Relaxed point defects in Ca2CuH5 (Ama2)

Each is one defect in a periodic cell, named by the atoms that it adds and removes. Nearby atoms may have rearranged, and its site needn't be the most stable one. Unless it was free, the lattice is the bulk crystal's, which may come from another functional.

One Ca vacancy (Ca23Cu12H60, charge -2), relaxed in r2SCAN+rVV10:
95
Lattice="-6.8087 6.1272 6.5407 -6.8087 -6.1272 6.5407 6.8087 6.1272 6.5407" pbc="T T T"
H -1.88 -0.207 1.921
Cu -1.715 1.387 2.157
H -1.732 1.423 3.73
H 1.686 1.587 4.125
Ca -3.403 -0.015 4.291
Ca 0 0 4.3
Ca -1.729 3.585 4.25
H -3.827 -1.948 5.677
H -0.422 2.049 5.734
H -2.983 2.039 5.757
H -5.049 4.643 5.808
H 1.773 4.77 5.844
H -1.705 -0.211 5.983
H -5.12 0.235 6.002
H -1.719 4.605 6.284
Cu -5.1 -1.319 6.445
Cu -1.696 1.339 6.436
Ca 1.74 2.563 6.409
H 4.826 4.363 6.374
Ca -5.119 2.565 6.477
Ca -3.538 6.107 6.596
Ca 3.545 6.141 6.595
H -3.826 4.068 7.943
H 0.419 4.101 7.85
H -5.095 -1.398 8.006
H -1.674 1.365 8
H 2.943 4.032 7.976
H -7.326 -3.871 8.095
H -6.292 3.877 8.086
H -1.703 5.932 8.23
H 1.707 6.321 8.231
H 1.686 1.533 8.436
H -8.518 -1.489 8.46
H -5.097 1.491 8.461
H -4.921 6.335 8.465
Ca -5.135 -3.615 8.569
Ca -8.48 3.614 8.566
Ca -1.69 3.562 8.583
Cu 1.673 4.752 8.634
Cu -1.669 7.501 8.633
Ca -6.806 0.001 8.741
Ca -3.389 -0.009 8.717
Cu -5.093 4.739 8.696
H -2.984 2.044 9.97
H -3.825 -2.051 10.079
H -6.381 -1.999 10.127
H -7.233 2 10.125
H -0.449 2.04 10.052
H -9.789 2.052 10.081
H 1.642 4.689 10.196
H -1.642 7.565 10.195
H -5.079 4.703 10.269
H -8.526 -0.209 10.37
H -1.754 -0.188 10.395
H -5.088 0.21 10.372
H -1.696 4.582 10.615
H 1.697 7.671 10.616
H -8.494 4.541 10.665
Cu -5.078 -1.345 10.82
Cu -8.535 1.345 10.819
Cu -1.751 1.398 10.8
Ca -5.077 2.542 10.79
Ca -3.403 6.14 10.83
Ca 1.665 2.505 10.872
Ca -0.002 6.125 10.897
Ca -1.666 9.748 10.874
H -2.98 8.073 12.216
H -1.749 1.482 12.35
H -6.385 4.076 12.275
H -3.825 4.087 12.296
H 0.433 4.102 12.282
H -0.431 8.15 12.28
H -8.576 1.357 12.384
H -1.688 5.89 12.543
H -5.102 6.336 12.522
H -5.084 1.52 12.825
H -11.631 1.761 12.914
Ca -8.543 3.563 12.95
Ca -1.687 3.565 13.016
Cu -5.111 4.786 12.976
Cu -1.706 7.444 12.985
Ca -6.808 -0.001 13.077
H -7.224 2.026 14.392
H -9.748 2.094 14.514
H -2.979 2.058 14.481
H -5.131 4.761 14.54
H -1.711 7.526 14.546
H -8.492 4.594 14.977
Ca -5.117 2.565 15.123
Ca -6.805 6.127 15.322
Ca -3.418 6.138 15.256
H -3.819 4.081 16.506
H -6.356 4.085 16.595
H -5.05 6.313 16.936
Cu -5.051 4.726 17.339

One Ca vacancy (Ca23Cu12H60, charge -1, atomic moments summing to 0.7 μB), relaxed in r2SCAN+rVV10:
95
Lattice="-6.8087 6.1272 6.5407 -6.8087 -6.1272 6.5407 6.8087 6.1272 6.5407" pbc="T T T"
H -1.958 -0.201 2.026
Cu -1.694 1.371 2.101
H -1.701 1.4 3.698
H 1.683 1.587 4.116
Ca -1.694 3.593 4.228
Ca -3.411 -0.042 4.287
Ca 0.001 0 4.309
H -3.836 -1.962 5.672
H -2.977 2.057 5.709
H -0.416 2.061 5.742
H -5.181 4.688 5.84
H 1.758 4.767 5.838
H -1.694 -0.215 5.997
H -5.111 0.23 5.984
H -1.722 4.6 6.273
Cu -5.099 -1.317 6.444
Cu -1.709 1.346 6.399
Ca -5.1 2.54 6.438
Ca 1.748 2.568 6.409
H 4.857 4.381 6.406
Ca -3.516 6.122 6.553
Ca 3.522 6.13 6.551
H 0.423 4.105 7.842
H -3.828 4.078 7.907
H -5.078 -1.377 8.004
H -1.706 1.377 7.972
H 2.942 4.045 7.952
H -1.718 5.931 8.23
H 1.721 6.323 8.231
H -7.353 -3.738 8.27
H -6.263 3.738 8.267
H -8.539 -1.492 8.446
H -5.075 1.492 8.447
H 1.687 1.529 8.428
Ca -5.092 -3.571 8.58
Ca -8.522 3.569 8.58
Ca -1.674 3.564 8.583
Cu -5.114 4.757 8.639
Cu 1.677 4.751 8.629
H -4.845 6.328 8.571
Cu -1.675 7.502 8.629
Ca -6.807 0.001 8.722
Ca -3.382 -0.01 8.74
H -0.439 2.046 10.036
H -2.974 2.055 10.049
H -6.365 -1.995 10.099
H -3.812 -2.041 10.09
H -9.802 2.042 10.092
H -7.248 1.995 10.099
H -5.109 4.726 10.236
H 1.635 4.675 10.19
H -1.634 7.579 10.19
H -8.518 -0.212 10.369
H -1.742 -0.198 10.405
H -5.095 0.212 10.37
H -1.706 4.587 10.606
H 1.708 7.665 10.608
H -8.49 4.541 10.657
Cu -5.078 -1.343 10.816
Cu -8.534 1.343 10.816
Cu -1.705 1.378 10.81
Ca -5.111 2.533 10.766
Ca -3.394 6.168 10.827
Ca 1.648 2.499 10.888
Ca -0.001 6.124 10.889
Ca -1.648 9.754 10.889
H -3.828 4.069 12.247
H -2.969 8.088 12.212
H -6.389 4.063 12.283
H 0.425 4.106 12.298
H -0.421 8.147 12.297
H -8.562 1.359 12.378
H -1.627 1.439 12.378
H -1.695 5.895 12.525
H -5.112 6.341 12.537
H -5.081 1.525 12.813
H -11.664 1.745 12.947
Ca -8.552 3.557 12.948
Cu -5.096 4.779 12.938
Ca -1.704 3.588 12.976
Cu -1.705 7.442 12.984
Ca -6.807 0 13.074
H -7.23 2.021 14.383
H -2.977 2.049 14.446
H -9.748 2.082 14.492
H -5.099 4.749 14.512
H -1.727 7.506 14.544
H -8.494 4.599 14.968
Ca -5.135 2.561 15.121
Ca -6.806 6.128 15.283
Ca -3.424 6.14 15.281
H -6.369 4.079 16.578
H -3.831 4.07 16.592
H -5.064 6.324 16.948
Cu -5.101 4.746 17.351

One interstitial H atom (Ca24Cu12H61, charge -1), relaxed in r2SCAN+rVV10:
97
Lattice="-6.8087 6.1272 6.5407 -6.8087 -6.1272 6.5407 6.8087 6.1272 6.5407" pbc="T T T"
H -1.705 -0.241 1.72
Cu -1.711 1.327 2.126
H -1.716 1.355 3.696
H 1.613 1.519 4.194
Ca -1.708 3.539 4.248
Ca -3.406 -0.03 4.372
H -3.848 -2.045 5.68
H -2.973 2.027 5.762
H -0.452 2.021 5.757
H -5.087 4.739 5.875
H 1.682 4.738 5.873
H -1.714 -0.225 6.039
H -5.099 0.179 6.095
H -5.154 -4.629 6.279
H -1.706 4.583 6.307
Ca -5.097 2.543 6.436
Ca 1.675 2.539 6.438
Cu -5.1 -1.394 6.47
Cu -1.714 1.331 6.481
Ca -6.808 6.108 6.598
Ca 3.398 6.106 6.597
H -6.367 4.08 7.933
H -3.824 4.055 7.92
H 0.411 4.059 7.908
H 2.951 4.081 7.937
H -7.201 -4.121 8.015
H -5.065 -1.473 8.033
H -1.703 1.374 8.043
H -1.698 5.955 8.342
H -5.058 6.31 8.252
H 1.646 6.311 8.25
H -8.515 -1.578 8.471
H -5.1 1.518 8.471
H 1.687 1.519 8.472
Ca -8.52 3.528 8.595
Ca -1.703 3.564 8.647
Ca -4.867 -3.643 8.697
Ca -6.792 -0.061 8.711
Ca -3.398 -0.036 8.748
Cu -5.08 4.745 8.655
Cu 1.663 4.746 8.654
Cu -1.701 7.534 8.688
H -2.903 7.944 9.807
H -0.503 7.952 9.803
H -6.372 -2.049 10.123
H -9.785 2.011 10.052
H -7.245 2.013 10.056
H -2.971 2.021 10.12
H -0.438 2.02 10.117
H -3.818 -1.979 10.167
H -5.1 4.701 10.215
H 1.67 4.699 10.214
H -8.514 -0.252 10.345
H -1.705 -0.239 10.416
H -5.131 0.205 10.392
H -8.518 4.55 10.628
H -1.71 4.575 10.674
H 1.779 7.647 10.734
Cu -8.515 1.304 10.761
Cu -1.704 1.319 10.839
Ca -5.117 2.526 10.815
Ca 1.708 2.524 10.814
Ca -1.708 9.612 10.818
Cu -5.126 -1.343 10.854
Ca -6.823 6.103 10.915
Ca -3.438 6.113 10.947
Ca 0.013 6.117 10.94
H -6.382 4.08 12.223
H -8.518 1.345 12.31
H -3.843 4.066 12.297
H 0.421 4.066 12.297
H -2.982 8.111 12.343
H -0.437 8.109 12.33
H -1.703 1.358 12.405
H -1.711 5.874 12.584
H -5.135 6.302 12.64
H -5.063 1.497 12.817
Ca -8.517 3.536 12.904
H -1.703 10.674 12.869
Ca -1.713 3.524 13.012
Cu -5.133 4.727 13.014
Cu -1.706 7.42 13.019
Ca -10.201 0.021 13.102
Ca -6.825 0.022 13.094
H -9.736 2.052 14.1
H -7.293 2.05 14.095
H -3.023 2.007 14.545
H -5.152 4.653 14.577
H -1.699 7.459 14.575
H -8.513 4.534 15
Ca -5.354 2.485 15.234
Ca -3.429 6.071 15.247
Ca -6.817 6.092 15.289
H -6.402 4.148 16.714
H -3.849 4.079 16.66
H -5.086 6.331 16.934
Cu -5.092 4.784 17.396

One interstitial Ca atom (Ca25Cu12H60, charge +2), loosely relaxed in r2SCAN+rVV10:
97
Lattice="-6.8087 6.1272 6.5407 -6.8087 -6.1272 6.5407 6.8087 6.1272 6.5407" pbc="T T T"
H -1.596 -0.205 1.668
Cu -1.646 1.331 2.126
H -1.788 1.394 3.69
H 1.654 1.541 4.145
Ca -1.644 3.616 4.09
H -1.806 -1.448 4.266
Ca -3.507 0.013 4.262
Ca -0.126 0.114 4.561
H -3.873 -1.942 5.591
H -0.485 2.174 5.717
H -3.108 2.184 5.755
H 1.878 4.751 5.753
H -5.281 0.204 5.91
H -4.608 4.681 5.863
Ca -5.509 2.47 5.965
H -1.879 4.726 6.072
H -5.091 -4.534 6.287
Cu -5.147 -1.34 6.378
H -1.81 -0.045 6.359
Ca 1.704 2.567 6.393
Cu -1.754 1.559 6.487
Ca -6.677 6.082 6.51
Ca 0.065 6.063 6.516
Ca 3.495 6.083 6.622
Ca -3.365 3.755 7.495
H -6.028 4.023 7.618
H 0.522 4.104 7.651
H -4.996 -1.38 7.928
H -7.199 -4.059 7.991
H -1.933 1.949 8.004
H -4.805 1.793 8.084
H -4.878 6.199 8.196
H 3.07 4.041 8.263
H -1.854 5.677 8.26
H 1.79 6.301 8.307
H -8.466 -1.481 8.467
Cu -1.822 7.312 8.535
Ca -5.042 -3.608 8.61
Ca -6.726 0.038 8.58
Ca -3.327 0.079 8.636
H 1.581 1.623 8.553
Cu 1.687 4.741 8.614
Ca -8.257 3.701 8.703
Cu -5.413 4.875 8.894
Ca -0.948 3.466 9.24
H -4.028 4.21 9.536
H -7.038 2.048 9.808
H -3.841 -2.006 9.916
H -6.323 -1.964 10.033
H -6.438 4.435 9.976
H 1.007 4.493 10.012
H -2.03 7.498 10.078
H -5.037 0.271 10.239
H -2.81 2.089 10.197
H -1.741 -0.271 10.369
H -8.437 -0.12 10.392
H -0.222 1.709 10.395
H -9.677 1.999 10.42
H 1.565 7.626 10.498
Cu -5.036 -1.289 10.731
Cu -8.188 1.446 10.704
Ca 1.822 2.609 10.826
Ca -1.846 9.688 10.751
Cu -1.682 1.217 10.926
Ca -5.096 2.599 10.875
H -1.711 4.579 10.887
Ca -3.505 6.034 10.917
Ca -0.195 6.183 10.863
H -0.7 8.105 11.971
H -3.069 8.15 12.217
H -7.992 1.587 12.256
H 0.409 4.037 12.251
H -3.888 4.107 12.344
H -6.414 4.139 12.42
Ca -10.02 0.432 12.5
H -1.641 1.312 12.477
H -1.78 5.926 12.702
H -5.14 6.374 12.682
H -5.041 1.49 12.877
H -1.595 10.641 12.852
Ca -1.703 3.537 13.028
Ca -8.545 3.641 12.972
Cu -1.815 7.513 12.968
Cu -5.134 4.817 13.07
H -9.733 1.995 14.2
H -2.935 2.006 14.489
H -1.632 7.696 14.504
H -7.221 1.797 14.592
H -5.067 4.768 14.635
Ca -5.088 2.54 15.048
H -8.449 4.547 15.042
Ca -3.324 6.22 15.172
Ca -6.766 6.064 15.354
H -3.774 4.035 16.479
H -6.318 4.085 17.056
H -4.858 6.35 17.083
Cu -4.882 4.762 17.356

One interstitial Cu atom (Ca24Cu13H60, charge +1), relaxed in r2SCAN+rVV10:
97
Lattice="-6.8087 6.1272 6.5407 -6.8087 -6.1272 6.5407 6.8087 6.1272 6.5407" pbc="T T T"
H -1.716 -0.229 1.758
Cu -1.711 1.329 2.159
H -1.695 1.38 3.718
H 1.631 1.645 4.116
Ca -3.396 -0.027 4.346
Ca -1.706 3.564 4.268
H -2.958 2.015 5.73
H -3.853 -2.06 5.76
H -0.435 2.064 5.839
H 1.742 4.757 5.826
H -5.206 4.735 5.855
H -1.641 -0.24 5.973
H -5.107 0.2 6.019
H -1.68 4.61 6.267
H 5.142 4.627 6.33
H -5.126 -4.6 6.372
Cu -5.131 -1.36 6.437
Cu -1.703 1.289 6.44
Ca -5.085 2.539 6.406
Ca 1.727 2.569 6.417
Ca 0.025 6.101 6.581
Ca -6.768 6.095 6.731
H -3.785 4.093 7.652
H 2.962 4.112 7.843
H 0.467 4.107 7.872
H -7.197 -4.137 8.045
H -5.204 -1.387 7.994
H -1.814 1.337 8.009
H -6.321 4.107 8.304
H -1.679 5.959 8.256
H 1.721 6.348 8.252
H 1.671 1.525 8.429
Ca -1.662 3.563 8.379
H -8.563 -1.54 8.542
H -1.737 -1.522 8.475
H -5.18 1.532 8.455
H -4.959 6.297 8.507
Ca -5.071 -3.524 8.622
Ca -8.605 3.546 8.596
Cu 1.729 4.773 8.629
Cu -1.635 7.548 8.585
Ca -6.892 -0.007 8.683
Ca -3.476 -0.018 8.715
Ca -0.044 0.014 8.707
Cu -4.85 4.682 8.693
H -7.437 1.966 9.878
H -0.461 2.062 9.957
H -6.399 -2.037 10.081
H -3.855 -2.012 10.073
H -9.875 2.004 10.135
H -1.529 7.659 10.143
H -3.094 2.131 10.236
H -4.544 4.462 10.246
H 1.715 4.697 10.187
H -5.187 0.193 10.342
H -8.597 -0.231 10.429
H -1.832 -0.105 10.396
H -8.491 4.535 10.644
H -1.846 4.57 10.587
H 1.708 7.674 10.659
Cu -5.14 -1.347 10.811
Cu -8.576 1.334 10.807
Cu -1.673 1.45 10.835
Ca -5.498 2.395 10.775
Ca 1.623 2.537 10.81
Cu -3.155 3.673 10.828
Ca -6.763 6.093 10.811
Ca -3.358 6.459 10.758
Ca -1.688 9.792 10.813
Ca 0.015 6.13 10.873
H -6.36 4.109 12.141
H 0.423 4.103 12.211
H -2.933 8.259 12.219
H -8.393 1.44 12.345
H -0.426 8.208 12.308
H -1.511 1.401 12.404
H -3.777 3.741 12.381
H -4.98 6.296 12.437
H -1.693 5.947 12.518
H -5.163 1.511 12.819
Cu -5.046 4.743 12.874
Ca -10.181 0.024 13.031
Ca -8.5 3.605 12.965
Cu -1.706 7.497 12.97
Ca -3.377 0.067 13.055
Ca -1.569 3.541 13.164
H -7.204 2.083 14.349
H -9.758 2.046 14.445
H -2.943 2.039 14.492
H -5.113 4.718 14.451
H -1.837 7.503 14.523
Ca -5.114 2.563 15.159
Ca -3.47 6.112 15.284
H -6.393 4.121 16.571
H -3.876 4.108 16.692
H -5.159 6.353 16.95
Cu -5.172 4.796 17.375

H in place of one Ca atom (Ca23Cu12H61, charge -1), loosely relaxed in r2SCAN+rVV10:
96
Lattice="-6.8087 6.1272 6.5407 -6.8087 -6.1272 6.5407 6.8087 6.1272 6.5407" pbc="T T T"
Ca 0.027 0.09 0.106
H -1.739 -0.22 1.752
Cu -1.792 1.369 2.089
H 1.76 1.68 3.417
H -1.843 1.399 3.654
H 1.944 2.393 3.714
Ca -0.097 -0.034 4.197
Ca -1.737 3.564 4.248
Ca -3.446 -0.024 4.385
H -3.852 -2.024 5.694
H -2.964 2.045 5.749
H -0.401 2.004 5.652
H -5.112 4.742 5.822
H -1.687 -0.222 5.968
H 1.703 4.791 5.967
H -5.108 0.2 6.053
H -1.751 4.595 6.31
Cu -1.67 1.331 6.418
Cu -5.107 -1.381 6.513
Ca -5.107 2.541 6.452
Ca 1.696 2.614 6.493
Ca -3.438 6.215 6.642
H -6.377 4.073 7.94
H -3.843 4.074 7.934
H 0.424 4.066 7.92
H 2.966 4.062 7.929
H -7.304 -4.084 7.998
H -1.699 1.357 7.982
H -5.102 -1.467 8.077
H 1.7 6.335 8.198
H -1.67 5.907 8.287
H -5.112 6.319 8.352
H -8.544 -1.544 8.477
H -5.108 1.514 8.494
Ca -8.521 3.536 8.58
Ca -1.706 3.541 8.587
Cu -5.109 4.756 8.65
Cu 1.694 4.779 8.63
Cu -1.617 7.495 8.63
Ca -0.009 -0.008 8.729
Ca -6.783 -0.091 8.766
Ca -3.427 -0.082 8.763
H -9.785 2.032 10.039
H -0.432 2.037 10.038
H -7.243 2.017 10.065
H -2.972 2.021 10.071
H -5.107 4.694 10.208
H 1.691 4.723 10.19
H -1.573 7.531 10.196
H -6.468 -1.862 10.359
H -3.75 -1.877 10.354
H -8.555 -0.208 10.4
H -1.661 -0.206 10.399
H -5.099 0.252 10.466
H -8.544 4.555 10.612
H -1.683 4.563 10.614
H 1.694 7.685 10.644
Ca -3.326 6.11 10.741
Cu -8.52 1.361 10.798
Cu -1.692 1.363 10.799
Ca -5.107 2.547 10.794
Ca 1.7 2.543 10.78
Ca -1.664 9.699 10.793
Cu -5.105 -1.287 10.944
Ca 0.03 6.104 10.933
H -6.413 4.134 12.222
H -3.809 4.134 12.221
H 0.437 4.107 12.244
H -3.007 8.141 12.216
H -5.115 6.4 12.251
H -0.445 8.171 12.295
H -8.539 1.414 12.358
H -1.675 1.413 12.359
H -1.732 5.906 12.511
H -11.917 1.41 12.618
H -5.109 1.569 12.839
Cu -5.109 4.86 12.872
H -1.656 10.725 12.852
Ca -8.575 3.566 13.011
Ca -1.651 3.562 13.004
Cu -1.737 7.457 12.967
Ca -6.83 0.011 13.07
Ca -3.386 0.009 13.072
H -7.193 2.032 14.387
H -3.029 2.03 14.387
H -5.109 4.814 14.445
H -9.724 2.038 14.535
H -1.697 7.475 14.53
H -8.484 4.585 15.019
H -5.111 7.639 14.955
Ca -5.114 2.572 15.119
Ca -3.402 6.125 15.267
H -6.365 4.082 16.575
H -3.852 4.078 16.578
H -5.108 6.309 16.844
Cu -5.108 4.757 17.338

Ca in place of one H atom (Ca25Cu12H59, charge +1), relaxed in r2SCAN+rVV10:
96
Lattice="-6.8087 6.1272 6.5407 -6.8087 -6.1272 6.5407 6.8087 6.1272 6.5407" pbc="T T T"
Cu -1.765 1.35 2.023
H -1.752 1.378 3.582
Ca 0.051 0.11 4.25
H 1.77 1.625 4.2
Ca -1.786 3.554 4.257
Ca -3.38 0.001 4.373
H -0.493 2.049 5.555
H -3.743 -1.997 5.758
H -3.009 1.983 5.796
H -5.194 4.699 5.812
H 1.531 4.749 5.829
H -1.633 -0.239 5.937
H -5.067 0.222 6.084
H 5.002 4.634 6.156
H -5.143 -4.587 6.311
H -1.705 4.593 6.283
Cu -1.657 1.324 6.402
Cu -5.053 -1.34 6.471
Ca -5.207 2.542 6.472
Ca 1.505 2.594 6.452
Ca -3.495 6.066 6.573
H 2.686 4.204 7.63
H -3.912 4.109 7.74
H -7.233 -4.163 7.89
H -1.524 1.433 7.949
H -5.087 -1.427 8.027
H -7.648 1.825 7.985
H 0.308 4.146 7.957
H -6.463 4.244 7.993
H 4.958 5.953 8.05
H -1.746 5.934 8.201
H 1.6 6.385 8.211
H -5.138 6.335 8.266
H -8.47 -1.569 8.537
H -1.687 -1.46 8.53
H 1.757 1.592 8.492
Ca -1.814 3.644 8.548
Ca -5.075 -3.602 8.649
H -5.215 1.625 8.646
Cu 1.594 4.837 8.615
Ca -3.384 0.05 8.687
Cu -1.758 7.46 8.67
Ca 0.026 0.071 8.834
Cu -4.939 4.797 8.847
Ca -6.77 -0.117 8.862
H -2.747 1.961 9.756
H -9.534 2.079 9.806
Ca -6.742 3.059 9.846
H -3.819 -2.092 10.109
H -6.367 -2.036 10.12
H 1.846 4.677 10.142
H -1.764 7.494 10.24
H -0.264 2.028 10.3
H -8.392 4.525 10.322
H -8.843 -0.317 10.411
H -1.628 -0.179 10.543
H -4.807 0.22 10.554
H 1.717 7.642 10.667
Ca -1.671 9.721 10.707
Cu -5.053 -1.37 10.828
Cu -8.678 1.201 10.844
H -7.054 1.198 10.848
Cu -1.624 1.398 10.798
Ca 1.897 2.514 10.82
H -1.821 4.509 10.79
Ca 0.03 6.093 10.863
Ca -3.404 6.177 11.061
Ca -4.189 2.71 11.204
H -6.295 3.963 12.05
H -0.449 8.204 12.055
H -2.281 1.748 12.179
H 0.566 4.105 12.179
H -8.924 1.518 12.352
H -5.226 6.384 12.618
H -3.669 4.376 12.722
H -1.539 5.944 12.83
H -5.115 1.634 12.908
Ca -3.536 0.017 12.983
Ca -6.9 0.114 13.011
Cu -5.239 4.819 12.976
H -2.962 8.13 13.003
Ca -0.032 0.002 13.065
Ca -8.461 3.596 13.118
Ca -1.453 3.607 13.078
Cu -1.466 7.509 13.091
H -2.972 2.125 14.394
H -7.288 2.049 14.51
H -9.779 2.114 14.513
H -5.391 4.682 14.525
Ca -2.161 9.818 14.683
Ca -3.438 6.046 15.088
Ca -5.109 2.542 15.18
H -3.884 4.048 16.548
H -6.388 4.114 16.593
H -4.992 6.317 16.919
Cu -5.104 4.752 17.335

Ca in place of one H atom (Ca25Cu12H59, charge +3), loosely relaxed in r2SCAN+rVV10:
96
Lattice="-6.8087 6.1272 6.5407 -6.8087 -6.1272 6.5407 6.8087 6.1272 6.5407" pbc="T T T"
H -1.143 -0.255 1.416
Cu -1.411 1.201 2.045
H -1.454 1.216 3.611
Ca -1.574 3.482 4.169
Ca -3.364 0.043 4.356
H -2.91 2.05 5.631
H -0.332 2.005 5.739
H 1.732 4.746 5.859
H -5.161 4.983 5.902
H -3.891 -2.101 5.956
H -5.098 0.297 5.958
Ca -5.137 2.628 6.025
H 5.009 4.579 6.127
H -1.75 -0.184 6.213
H -1.613 4.516 6.218
Cu -5.137 -1.222 6.458
Cu -1.673 1.43 6.461
Ca 1.725 2.636 6.646
Ca 0.038 6.06 6.686
Ca 3.404 6.077 6.7
H -6.354 3.942 7.705
H -3.937 4.264 7.785
H -7.063 -4.058 7.899
H -5.151 -1.087 8.019
H -1.651 1.529 8.025
H -1.861 5.881 8.037
H 0.446 4.094 8.104
H 3.028 4.117 8.087
Ca -5.55 6.014 8.15
H 1.715 6.343 8.343
H -5.087 1.847 8.432
Ca -5.042 -3.207 8.541
H -1.761 -1.503 8.529
H -8.509 -1.504 8.555
H 1.695 1.589 8.604
Cu -5.076 3.443 8.627
Ca -8.41 3.599 8.639
Ca -1.818 3.671 8.565
Cu -1.932 7.364 8.602
Ca -6.847 0.146 8.713
Ca -0.047 0.078 8.712
Ca -3.409 0.166 8.665
Cu 1.739 4.801 8.763
H -3.132 2.239 9.924
H -5.258 4.475 9.937
H -3.866 -1.924 10.038
H -7.156 2.122 10.004
H -5.143 7.146 10.024
H -6.337 -1.964 10.06
H -1.949 7.387 10.164
H -10.633 -2.098 10.33
H 1.726 4.805 10.322
H -1.804 -0.085 10.429
H -5.116 0.28 10.378
H -9.772 2.003 10.381
H -8.515 -0.153 10.533
H -0.421 1.889 10.466
H 1.684 7.661 10.58
H -8.492 4.578 10.73
H -1.715 4.559 10.682
Ca -1.855 9.597 10.688
Cu -5.107 -1.267 10.838
Cu -8.331 1.45 10.832
Cu -1.991 1.541 10.753
Ca 1.708 2.674 10.843
Ca -0.059 6.149 10.871
Ca -3.411 5.997 11.072
Ca -5.127 2.462 11.171
Ca -6.829 6.033 11.231
Ca -0.285 0.07 12.198
H -3.086 8.12 12.219
H -0.525 8.156 12.154
H -2.12 1.528 12.326
H -8.133 1.493 12.385
H 0.434 4.106 12.371
H -6.367 4.077 12.517
H -3.85 4.064 12.456
Ca -9.981 0.038 12.566
H -1.713 5.925 12.677
H -5.082 6.358 12.717
H -11.976 1.3 12.979
Cu -1.774 7.522 12.974
H -5.096 1.48 13.093
Ca -8.543 3.565 13.08
Ca -1.669 3.59 13.076
Cu -5.083 4.793 13.172
H -9.912 1.941 14.315
H -1.784 7.624 14.539
H -2.838 1.873 14.7
H -7.355 2 14.714
H -5.092 4.787 14.74
Ca -5.095 2.546 15.165
Ca -3.378 6.214 15.321
H -6.505 4.24 16.929
H -5.123 6.424 17.045
Cu -5.088 4.849 17.343

Ca in place of one H atom (Ca25Cu12H59, charge -1), loosely relaxed in r2SCAN+rVV10:
96
Lattice="-6.8087 6.1272 6.5407 -6.8087 -6.1272 6.5407 6.8087 6.1272 6.5407" pbc="T T T"
H -1.623 -0.249 1.725
Cu -1.622 1.337 2.095
H -1.696 1.377 3.661
H -1.843 -1.626 4.088
Ca -1.635 3.548 4.238
Ca -3.387 0.069 4.385
Ca 1.696 2.559 4.399
H -0.238 2.079 5.736
H -2.873 2.053 5.784
H -5.105 4.62 5.803
H 1.708 4.564 5.885
H -3.904 -2.201 5.952
H -1.661 -0.226 5.985
H -5.105 0.25 5.986
H -1.633 4.531 6.306
Cu -1.563 1.324 6.446
Ca -5.105 2.528 6.443
Cu -5.107 -1.248 6.479
Ca -0.008 6.136 6.626
Ca 3.415 6.135 6.629
Ca 1.705 2.584 7.138
H -7.28 -4.192 7.633
Ca -5.102 -3.68 7.881
H -6.391 4.036 7.855
H -3.822 4.035 7.854
H -5.105 6.225 7.905
H -1.605 1.343 8.007
H -5.109 -1.332 8.062
H 0.424 4.177 8.125
H 2.981 4.179 8.125
H -1.776 5.877 8.265
H 1.703 6.391 8.281
H -8.502 -1.566 8.491
H -5.106 1.537 8.457
Cu -5.106 4.737 8.549
Ca -8.501 3.521 8.571
Ca -1.711 3.521 8.57
Cu -1.773 7.462 8.638
Ca -6.82 0.02 8.742
Ca -3.393 0.018 8.74
Cu 1.702 4.891 8.807
H -7.243 2.057 10.022
H -2.969 2.056 10.021
H -9.767 2.001 10.078
H -0.444 2 10.081
H -5.103 4.672 10.11
H -6.358 -1.791 10.2
H -3.86 -1.798 10.19
H -1.701 7.504 10.204
H -5.107 0.437 10.382
H 1.702 4.798 10.359
H -8.517 -0.229 10.463
H -1.698 -0.23 10.463
H -1.565 4.501 10.63
H 1.702 7.715 10.649
Ca -6.892 5.932 10.744
Ca -3.319 5.937 10.746
Cu -8.467 1.353 10.823
Cu -1.745 1.353 10.823
Ca -5.106 2.567 10.844
Ca 1.704 2.551 10.777
Ca -1.774 9.674 10.777
Ca -0.017 6.194 10.928
Cu -5.104 -0.984 10.967
H -5.107 6.462 12.212
H -6.366 4.119 12.265
H -3.847 4.118 12.268
H -3.167 8.209 12.274
H -0.53 8.18 12.325
H -8.393 1.398 12.37
H -1.821 1.398 12.37
H 0.498 3.932 12.486
H -1.744 5.902 12.528
H -11.914 1.368 12.569
H -1.77 10.659 12.846
Ca -10.175 -0.097 12.944
H -5.105 1.572 12.905
Cu -5.107 4.931 12.94
Ca -8.509 3.545 12.993
Ca -1.703 3.547 12.993
Cu -1.841 7.453 12.987
H -9.734 1.933 14.177
H -7.26 2.011 14.476
H -2.948 2.012 14.478
H -5.107 4.842 14.5
H -1.799 7.471 14.548
H -8.52 4.561 15.03
Ca -5.106 2.585 15.094
H -5.108 7.532 15.322
Ca -6.83 6.061 15.386
Ca -3.384 6.062 15.385
H -6.395 4.018 16.595
H -3.819 4.017 16.592
H -5.106 6.237 17.017
Cu -5.106 4.654 17.333
Ca -6.843 6.03 19.484
